Relaxed structures from a DFT study of the aqueous equilibrium [Zn(H2O)6]²⁺ + CHO2⁻ ⇌ [Zn(CHO2)(H2O)5]⁺ + H2O; ligand, in any protonation state: formate

They can include metastable forms and fragments. Learned potentials proposed many of the starting structures.

A dissolved species (1 C, 11 H, 7 O and 1 Zn atoms, charge +1, singlet), relaxed in B3LYP-D4 in a continuum of water:
20
pbc="F F F"
Zn -0.094 -0.15 0.155
O -0.126 0.166 -1.883
C 0.72 0.808 -2.58
O 1.744 1.389 -2.156
H 0.511 0.847 -3.672
O 1.184 -1.875 -0.003
O -1.748 -1.485 -0.099
O -1.35 1.569 0.498
O -0.32 -0.486 2.264
O 1.672 0.994 0.443
H 0.776 -2.717 0.258
H 2 -1.811 0.519
H -2.262 -1.319 -0.906
H -2.394 -1.466 0.627
H -2.151 1.39 1.017
H -1.668 1.971 -0.328
H -0.114 0.288 2.813
H 0.251 -1.196 2.6
H 1.521 1.813 0.941
H 1.847 1.27 -0.505

A dissolved species (1 C, 9 H, 6 O and 1 Zn atoms, charge +1, singlet), relaxed in B3LYP-D4 in a continuum of water:
17
pbc="F F F"
Zn -0.002 0.077 0.036
O -1.166 1.543 1.234
C -0.472 1.205 2.23
O 0.432 0.325 2.135
H -0.653 1.686 3.211
O 1.383 -1.399 -0.515
O -1.424 -1.464 0.459
O 1.435 1.567 -0.482
O -0.952 0.456 -1.793
H 1.006 -2.246 -0.806
H 2.028 -1.148 -1.196
H -1.54 -2.12 -0.248
H -1.218 -1.979 1.257
H 2.263 1.525 0.025
H 1.704 1.562 -1.415
H -1.891 0.692 -1.705
H -0.931 -0.281 -2.426

A dissolved species (1 C, 7 H, 5 O and 1 Zn atoms, charge +1, singlet), relaxed in B3LYP-D4 in a continuum of water:
14
pbc="F F F"
Zn 0.019 0.125 0.043
O -0.896 0.165 -2.03
C -0.416 1.322 -2.093
O 0.239 1.812 -1.117
H -0.554 1.94 -3
O 1.203 -1.486 -0.335
O 0.945 0.803 1.749
O -1.733 -0.327 0.966
H -1.676 -0.714 1.856
H 0.875 -2.109 -1.007
H 1.085 0.151 2.457
H -2.348 -0.89 0.465
H 1.806 1.233 1.612
H 1.454 -2.026 0.434

A dissolved species (1 C, 11 H, 7 O and 1 Zn atoms, charge +1, singlet), relaxed in B3LYP-D4 in a continuum of water:
20
pbc="F F F"
Zn 0.204 -0.038 0.049
O -2.849 1.092 -0.54
C -2.794 -0.039 -0.008
O -1.739 -0.678 0.297
H -3.752 -0.553 0.228
O 0.891 -1.709 1.202
O -0.333 1.758 -0.941
O 2.282 0.4 -0.26
O 0.149 1.077 1.895
O 0.316 -1.117 -1.817
H -1.331 1.666 -0.894
H 2.834 0.288 0.532
H 1.191 -1.488 -2.018
H 0.183 -2.334 1.429
H 0.721 0.717 2.593
H 0.413 2.007 1.803
H -0.3 -1.865 -1.874
H 2.447 1.309 -0.557
H 1.574 -2.244 0.766
H -0.108 1.752 -1.885

A dissolved species with 12 outer waters (1 C, 35 H, 19 O and 1 Zn atoms, charge +1, singlet), relaxed in B3LYP-D4 in a continuum of water:
56
pbc="F F F"
Zn -0.656 0.579 -0.557
O -3.825 1.205 -1.444
C -3.706 0.411 -0.486
O -2.614 0.054 0.059
H -4.628 -0.035 -0.053
O 0.027 -1.06 0.597
O -1.383 2.215 -1.716
O 1.402 0.995 -1.054
O -0.557 1.891 1.141
O -0.839 -0.686 -2.283
H -2.343 1.957 -1.789
H 2.029 0.853 -0.301
H 0.048 -0.998 -2.562
H -0.6 -1.816 0.625
H 0.057 1.55 1.832
H -0.264 2.789 0.884
H -1.358 -1.505 -2.068
H 1.594 1.897 -1.413
H 0.887 -1.459 0.313
H -0.984 2.223 -2.624
O 3.069 0.347 1.013
H 3.873 0.843 1.23
H 2.477 0.405 1.803
O -0.182 4.238 -0.351
H -0.8 3.68 -0.882
H -0.619 5.095 -0.236
O 2.452 -2.158 -0.044
H 2.893 -1.366 0.335
H 2.401 -1.983 -1.009
O -1.51 -3.386 0.964
H -0.642 -3.722 1.289
H -1.926 -2.844 1.673
O 1.892 -1.188 -2.603
H 1.881 -0.294 -2.182
H 2.444 -1.11 -3.395
O 1.772 3.479 -2.093
H 1.191 3.975 -1.467
H 2.631 3.926 -2.095
O -2.746 -1.379 2.405
H -2.71 -0.828 1.583
H -2.165 -0.924 3.033
O 0.531 -0.259 5.407
H -0.251 0.196 5.757
H 0.348 -1.201 5.553
O 1.101 -4.17 1.447
H 1.621 -3.495 0.959
H 1.45 -4.149 2.351
O 0.995 0.345 2.758
H 0.824 0.111 3.701
H 0.565 -0.345 2.207
O 0.063 2.401 -4
H 0.79 2.808 -3.478
H 0.401 1.531 -4.265
O -2.285 -2.868 -1.612
H -2.122 -3.652 -2.157
H -1.996 -3.118 -0.701
